Relaxed structures from a DFT study of a regular O atom near the interface of amorphous Al2O3 on amorphous InGaZn4O7

They can include metastable forms and reference structures, such as a clean host or a free molecule. Learned potentials proposed many of the starting structures, and made any amorphous part.

A reaction's end (Al52Ga11HIn11O155Zn44, charge +1), relaxed in HSE06:
274
Lattice="11 0 0 0 11 0 0 0 25.5228" pbc="T T T"
Al 3.635 1.346 0.029
Zn 3.587 4.386 0.038
Zn 0.571 1.338 0.169
O 5.532 3.877 0.16
O 8.576 7.761 0.176
Al 10.708 4.587 0.334
Zn 2.268 6.959 0.344
Zn 10.535 7.904 0.412
Zn 5.107 8.641 0.366
Ga 6.66 0.501 0.499
O 7.019 9.733 0.572
In 7.592 5.832 0.655
O 3.218 8.835 0.772
Zn 8.63 2.311 1.4
O 3.01 5.608 1.426
O 6.029 7.205 1.421
O 3.972 1.864 1.688
O 10.442 1.564 1.812
O 6.881 1.364 2.107
O 7.784 3.993 2.052
O 10.88 4.482 2.118
O 0.878 7.603 2.095
In 7.751 8.454 2.108
In 5.739 3.199 2.247
Zn 4.473 6.531 2.367
Zn 1.374 5.706 2.566
O 8.685 6.601 2.566
Zn 2.376 8.89 2.596
Zn 10.683 10.902 2.757
Ga 3.062 0.966 3.028
O 9.534 9.359 2.954
O 1.674 10.686 3.026
Zn 0.336 2.796 3.151
O 4.891 4.877 3.285
Zn 10.484 7.681 3.511
In 8.945 4.827 3.634
O 3.8 7.911 3.625
O 6.956 9.581 3.638
O 2.179 2.438 3.796
O 4.385 0.019 3.857
Zn 6.298 0.642 3.85
O 5.535 2.545 4.356
O 1.964 5.457 4.447
Zn 5.292 8.938 4.444
In 3.459 3.857 4.589
Ga 8.637 10.004 4.597
O 10.208 3.4 4.685
O 10.269 0.163 4.773
Zn 5.764 5.726 4.811
O 0.935 8.396 4.858
O 9.969 6.32 5.035
Zn 1.059 10.35 5.037
Zn 2.616 7.306 5.08
O 7.582 5.023 5.271
O 7.659 0.417 5.361
O 6.338 7.369 5.569
Zn 4.219 0.461 5.739
In 0.39 4.827 5.734
O 8.913 8.638 5.808
Zn 9.386 1.532 5.929
Ga 8.117 6.86 5.902
O 4.633 4.652 6.053
O 2.353 0.18 6.223
In 6.424 3.228 6.174
O 5.065 9.739 6.204
In 10.751 7.935 6.558
O 1.768 3.546 6.685
O 3.229 7.706 6.87
Zn 6.603 10.818 6.911
O 5.326 1.461 7.038
Zn 1.45 1.64 7.001
O 8.152 2.454 7.143
Zn 5.288 8.129 7.232
O 0.537 6.146 7.428
Zn 2.736 9.574 7.451
O 10.653 1.428 7.613
O 8.694 6.887 7.729
O 0.761 9.279 7.686
Zn 4.672 5.166 7.919
O 6.226 4.065 8.176
Zn 2.249 6.832 8.262
Zn 9.647 2.849 8.54
Ga 1.934 3.81 8.526
O 6.738 9.704 8.48
Zn 4.18 1.158 8.584
O 5.588 6.783 8.564
Zn 10.986 10.764 8.607
Zn 6.926 2.383 8.801
Zn 7.291 5.639 8.818
O 2.511 2.1 8.941
O 3.809 10.27 8.942
O 3.097 5.106 9.043
Zn 10.227 5.724 8.957
In 8.302 8.523 9.067
O 0.368 3.99 9.432
O 8.765 4.481 9.352
O 9.45 10.121 9.693
O 5.589 1.469 9.964
O 2.504 7.529 10.028
O 8.492 2.061 10.066
Zn 5.703 10.294 10.122
O 1.142 10.835 10.207
O 10.466 7.112 10.291
O 7.562 7.137 10.408
Zn 5.596 7.361 10.42
In 2.851 9.559 10.705
Ga 8.56 0.397 10.821
In 1.97 1.574 10.925
Zn 3.428 5.522 10.984
Ga 8.401 3.691 11.106
Ga 1.063 7.244 11.13
O 4.783 8.899 11.283
Ga 5.406 2.496 11.449
O 6.585 3.91 11.397
Zn 0.39 4.391 11.382
Zn 10.72 9.9 11.373
O 7.142 10.498 11.435
O 3.65 3.322 11.471
Zn 8.975 6.973 11.74
O 3.412 0.354 11.817
O 9.587 4.922 11.854
O 4.963 6.191 11.935
O 1.2 8.814 12.049
O 9.87 0.485 12.081
O 1.698 5.738 12.079
O 0.766 2.665 12.175
H 3.314 3.535 12.36
O 9.407 8.696 12.64
Zn 6.439 5.304 12.824
O 8.459 2.616 12.895
Zn 4.751 7.872 13.011
Zn 7.728 9.606 13.037
Ga 10.196 1.982 13.13
O 5.588 1.666 13.157
Al 4.084 0.515 13.414
O 7.997 6.25 13.612
Zn 0.018 8.604 13.709
Zn 9.665 5.28 13.8
O 3.013 7.516 13.879
Al 2.013 6.039 14.012
Ga 7.148 2.417 14.149
O 6.367 8.353 14.118
Zn 1.563 2.667 14.202
O 2.795 4.385 14.191
O 0.21 6.685 14.191
O 3.187 1.646 14.314
Zn 4.392 3.164 14.327
O 4.232 9.979 14.347
O 0.19 1.226 14.419
O 10.556 3.732 14.4
O 6.218 4.062 14.395
O 7.216 10.678 14.627
O 1.256 9.625 14.854
Al 7.584 7.323 14.987
Al 2.863 8.894 14.957
Al 5.804 9.783 15.279
Al 0.378 10.996 15.575
O 7.827 1.896 15.8
O 9.082 7.814 15.835
O 1.773 5.949 15.912
Al 8.143 0.183 16.01
O 4.342 5.684 16.026
Al 0.164 6.722 16.016
O 9.725 10.411 15.971
Al 10.785 3.793 16.122
Al 5.919 4.793 16.113
Al 2.936 4.475 16.165
O 6.804 6.395 16.234
O 4.638 3.247 16.273
O 1.517 3.251 16.265
O 5.347 0.16 16.585
O 10.112 5.425 16.586
O 3.194 8.375 16.597
O 6.408 8.908 16.71
O 7.419 4.172 17.018
Al 9.75 8.954 16.982
O 0.919 0.551 17.066
O 0.351 8.175 17.064
Al 4.88 1.765 17.199
O 9.874 2.901 17.262
Al 1.642 1.998 17.549
Al 3.571 6.498 17.453
Al 7.994 2.547 17.554
Al 8.598 5.351 17.581
O 7.759 0.009 17.749
Al 6.459 7.458 17.807
Al 1.933 8.634 17.841
O 3.053 4.757 17.938
O 3.301 1.523 17.971
Al 6.112 10.239 18
O 6.219 2.332 18.258
O 5.075 6.533 18.452
O 7.824 6.601 18.568
O 2.455 7.195 18.644
O 9.504 9.424 18.677
O 2.228 10.025 18.838
O 1.12 2.948 18.934
O 8.831 1.895 19.097
Al 10.232 3.072 19.119
O 9.203 4.575 19.129
O 5.992 8.809 19.084
O 5.109 0.132 19.33
Al 8.967 0.136 19.253
Al 3.345 0.316 19.263
Al 2.531 4.192 19.498
Al 5.777 3.109 19.757
O 3.975 3.127 20.106
O 6.489 4.701 20.082
O 1.161 5.293 20.086
Al 5.222 5.931 20.108
Al 10.023 8.504 20.076
Al 8.209 5.628 20.173
O 0.749 8.404 20.15
O 10.693 0.244 20.27
Al 2.05 6.957 20.348
Al 1.196 10.137 20.43
O 9.348 7.001 20.482
O 3.595 5.586 20.647
Al 5.062 8.643 20.584
O 7.774 10.807 20.563
O 2.463 0.409 20.794
Al 6.126 0.351 20.875
O 10.563 3.02 20.952
O 3.334 8.335 20.985
O 5.915 2.07 21.171
O 5.879 7.164 21.205
Al 0.597 4.353 21.432
Al 10.766 1.418 21.676
O 9.54 9.188 21.655
O 5.312 9.992 21.663
Al 4.257 2.64 21.855
O 2.22 3.752 22.047
O 8.397 5.551 22.039
O 1.858 6.638 22.146
Al 9.046 7.298 22.203
Al 8.425 10.487 22.232
O 0.965 10.074 22.364
O 9.253 1.127 22.527
Al 3.307 5.338 22.517
Al 2.366 0.317 22.584
O 3.97 1.151 22.776
O 4.734 4.086 22.822
Al 2.998 8.069 22.753
O 1.085 1.614 22.94
O 6.856 0.322 22.993
O 10.812 4.809 22.967
O 7.652 7.934 23.02
Al 5.995 7.219 23.095
O 4.232 6.829 23.171
Al 8.981 4.581 23.347
O 10.456 7.493 23.281
O 7.579 3.382 23.403
Al 10.634 9.31 23.372
Al 5.084 10.567 23.386
Al 7.915 1.661 23.545
O 3.274 9.848 23.488
Al 0.838 6.355 23.652
Al 1.662 3.268 23.772
O 8.983 9.948 23.898
Al 6.063 4.216 24.001
O 2.298 5.092 24.089
O 5.772 8.871 24.088
O 6.552 5.878 24.223
O 1.953 7.872 24.217
Al 7.718 8.894 24.555
O 3.026 2.735 24.763
Al 2.135 9.571 25.002
O 5.064 0.41 25.081
O 0.408 3.166 25.095
O 9.096 4.744 25.126
O 0.315 9.542 25.083
O 8.027 1.475 25.268
O 0.366 6.152 25.421
O 2.193 0.317 25.511
